Relaxed structures: Pnma MoO3(100) on P-31m SrSb2O6(10-12)

4 cells of MoO3(100) on 1 of SrSb2O6(10-12), with [011] along [1-210]; the film is strained by +1.5% and −4.1% in the plane and +0.9% along its normal. The learned potential PET-MAD placed the film on the substrate, for up to three pairs of terminations. DFT then relaxed up to 6 Å on each side of the interface, with the rest of the substrate held and the rest of the film rigid, and the same atoms of each slab alone.

The interface (24 Mo, 120 O, 16 Sb and 8 Sr atoms), relaxed in r2SCAN+rVV10:
168
Lattice="5.2861 0 0 0 10.603 0 0 0 53.76" pbc="T T F"
O 2.019 6.416 7.016
O 3.182 9.715 7.024
Sb 2.913 7.898 7.688
O 1.011 0.944 7.825
Sr 2.601 4.292 8.143
O 3.613 1.902 8.388
O 4.485 7.19 8.355
Sb 2.609 0.16 8.659
O 1.994 8.863 9.131
O 0.602 3.425 9.286
Sb 5.278 1.492 9.426
O 4.269 10.4 9.72
O 1.643 0.798 10.325
O 3.609 4.824 10.254
Sr 5.269 8.167 10.383
O 1.004 5.806 10.789
Sb 5.278 4.102 11.077
O 4.623 2.235 11.191
O 3.295 7.29 11.693
Sb 2.633 5.421 11.88
O 1.636 3.708 12.139
Sr 2.643 1.441 12.638
O 0.996 8.791 12.553
O 4.29 4.694 12.724
O 3.639 9.764 13.121
Sb 2.643 8.06 13.408
O 1.992 6.184 13.595
O 0.651 0.651 13.991
Sb 0 9.378 14.178
O 4.29 7.674 14.465
O 3.639 2.141 14.861
Sr 0 5.394 14.947
O 1.647 8.647 15.033
O 0.996 3.114 15.43
Sb 0 1.41 15.717
O 4.636 10.137 15.903
O 3.294 4.604 16.3
Sb 2.643 2.728 16.486
O 1.647 1.024 16.774
O 0.996 6.094 17.17
O 4.29 1.997 17.342
Sr 2.643 9.347 17.256
O 3.639 7.067 17.738
Sb 2.643 5.363 18.026
O 1.992 3.487 18.212
O 0.651 8.557 18.609
Sb 0 6.681 18.795
O 4.29 4.977 19.082
O 3.639 10.047 19.479
Sr 0 2.697 19.565
O 1.64 5.937 19.638
O 1.016 0.417 20.037
Sb 0.01 9.325 20.321
O 4.646 7.45 20.509
O 3.281 1.909 20.985
Sb 2.651 0.04 21.115
O 1.639 8.939 21.413
Sr 2.67 6.594 21.823
O 0.997 3.33 21.861
O 4.329 9.954 21.932
O 3.649 4.331 22.471
Sb 2.641 2.631 22.755
O 2.022 0.712 22.892
O 0.707 5.81 23.112
Sb 0.021 3.933 23.512
O 3.703 7.714 23.72
O 4.312 2.204 23.758
Sr 0.084 10.34 24.094
O 1.617 3.171 24.363
Sb 5.083 6.791 24.543
O 4.65 4.982 25.138
O 0.882 8.15 25.193
O 4.121 2.09 26.608
O 1.724 5.238 26.599
O 1.53 10.527 26.577
O 3.974 7.37 26.657
Mo 4.222 2.386 28.243
Mo 1.611 5.077 28.245
Mo 4.183 7.662 28.303
O 0.135 8.935 28.345
Mo 1.575 10.379 28.252
O 0.194 3.635 28.353
O 2.823 0.952 28.672
O 2.78 3.571 28.71
O 2.733 8.879 28.724
O 0.133 0.932 28.801
O 0.122 6.235 28.776
O 2.803 6.265 28.795
O 4.174 2.339 30.669
O 1.388 4.843 30.701
O 4.164 7.645 30.657
O 1.392 10.153 30.669
O 1.486 2.159 30.884
O 3.996 4.937 30.885
O 1.469 7.47 30.893
O 3.996 10.24 30.884
Mo 0.004 0.823 31.185
Mo 2.66 3.462 31.189
Mo 0.012 6.115 31.187
Mo 2.651 8.769 31.188
O 0.064 0.871 32.852
O 2.707 3.522 32.852
O 0.064 6.173 32.852
O 2.707 8.823 32.852
O 2.711 0.868 33.456
O 0.068 3.519 33.456
O 2.711 6.17 33.456
O 0.068 8.821 33.456
Mo 2.657 0.817 35.127
Mo 0.014 3.468 35.127
Mo 2.657 6.119 35.127
Mo 0.014 8.769 35.127
O 4.007 2.296 35.428
O 1.364 4.947 35.428
O 4.007 7.598 35.428
O 1.364 10.249 35.428
O 1.433 2.313 35.63
O 4.076 4.964 35.63
O 1.433 7.615 35.63
O 4.076 10.265 35.63
O 2.769 0.989 37.544
O 0.126 3.639 37.544
O 2.769 6.29 37.544
O 0.126 8.941 37.544
O 0.187 1.014 37.747
O 2.83 3.665 37.747
O 0.187 6.316 37.747
O 2.83 8.966 37.747
Mo 1.56 2.471 38.05
Mo 4.203 5.122 38.05
Mo 1.56 7.772 38.05
Mo 4.203 10.423 38.05
O 1.506 2.418 39.719
O 4.149 5.069 39.719
O 1.506 7.72 39.719
O 4.149 10.371 39.719
O 4.152 2.418 40.328
O 1.509 5.069 40.328
O 4.152 7.719 40.328
O 1.509 10.37 40.328
Mo 4.205 2.465 41.996
Mo 1.562 5.115 41.996
Mo 4.205 7.766 41.996
Mo 1.562 10.417 41.996
O 2.774 1.078 42.308
O 0.131 3.728 42.308
O 2.774 6.379 42.308
O 0.131 9.03 42.308
O 0.098 1.031 42.489
O 2.741 3.682 42.489
O 0.098 6.333 42.489
O 2.741 8.984 42.489
O 4.081 2.372 44.435
O 1.438 5.023 44.435
O 4.081 7.674 44.435
O 1.438 10.324 44.435
O 1.384 2.338 44.633
O 4.027 4.989 44.633
O 1.384 7.64 44.633
O 4.027 10.291 44.633
Mo 0.011 0.904 44.943
Mo 2.654 3.555 44.943
Mo 0.011 6.205 44.943
Mo 2.654 8.856 44.943
O 0.061 0.951 46.605
O 2.704 3.601 46.605
O 0.061 6.252 46.605
O 2.704 8.903 46.605

The strained slab of Pnma MoO3(100) alone (24 Mo and 72 O atoms), relaxed in r2SCAN+rVV10:
96
Lattice="5.2861 0 0 0 10.603 0 0 0 33.6" pbc="T T F"
O 4.201 2.315 6.841
O 1.56 4.968 6.84
O 4.201 7.616 6.84
O 1.56 10.269 6.84
Mo 4.248 2.369 8.502
Mo 1.605 5.02 8.502
Mo 4.248 7.67 8.502
Mo 1.605 10.321 8.502
O 2.78 1.025 8.814
O 0.135 3.678 8.811
O 2.78 6.327 8.814
O 0.135 8.979 8.811
O 0.115 0.955 9.007
O 2.758 3.605 9.008
O 0.115 6.256 9.008
O 2.758 8.907 9.008
O 4.098 2.296 10.95
O 1.454 4.946 10.95
O 4.099 7.598 10.95
O 1.453 10.247 10.95
O 1.387 2.273 11.138
O 4.029 4.925 11.138
O 1.387 7.574 11.138
O 4.029 10.226 11.138
Mo 0.04 0.8 11.451
Mo 2.683 3.451 11.451
Mo 0.04 6.102 11.451
Mo 2.683 8.752 11.451
O 0.092 0.854 13.117
O 2.735 3.505 13.117
O 0.092 6.156 13.117
O 2.735 8.806 13.117
O 2.739 0.851 13.721
O 0.096 3.502 13.721
O 2.739 6.153 13.721
O 0.096 8.803 13.721
Mo 2.686 0.8 15.391
Mo 0.043 3.451 15.391
Mo 2.686 6.101 15.391
Mo 0.043 8.752 15.391
O 4.036 2.279 15.692
O 1.393 4.93 15.692
O 4.036 7.581 15.692
O 1.393 10.232 15.692
O 1.461 2.296 15.895
O 4.104 4.947 15.895
O 1.461 7.598 15.895
O 4.104 10.248 15.895
O 2.797 0.971 17.808
O 0.154 3.622 17.808
O 2.797 6.273 17.808
O 0.154 8.924 17.808
O 0.215 0.997 18.011
O 2.858 3.648 18.011
O 0.215 6.299 18.011
O 2.858 8.949 18.011
Mo 1.589 2.454 18.315
Mo 4.232 5.104 18.315
Mo 1.589 7.755 18.315
Mo 4.232 10.406 18.315
O 1.534 2.401 19.984
O 4.177 5.052 19.984
O 1.534 7.703 19.984
O 4.177 10.354 19.984
O 4.181 2.401 20.593
O 1.538 5.051 20.593
O 4.181 7.702 20.593
O 1.538 10.353 20.593
Mo 4.234 2.447 22.26
Mo 1.591 5.098 22.26
Mo 4.234 7.749 22.26
Mo 1.591 10.4 22.26
O 2.803 1.06 22.572
O 0.16 3.711 22.572
O 2.803 6.362 22.572
O 0.16 9.013 22.572
O 0.127 1.014 22.754
O 2.77 3.665 22.754
O 0.127 6.316 22.754
O 2.77 8.966 22.754
O 4.109 2.355 24.699
O 1.466 5.006 24.699
O 4.109 7.657 24.699
O 1.466 10.307 24.699
O 1.412 2.321 24.897
O 4.056 4.972 24.897
O 1.412 7.623 24.897
O 4.056 10.273 24.897
Mo 0.039 0.887 25.208
Mo 2.682 3.538 25.208
Mo 0.039 6.188 25.208
Mo 2.682 8.839 25.208
O 0.09 0.933 26.869
O 2.733 3.584 26.869
O 0.09 6.235 26.869
O 2.733 8.886 26.869
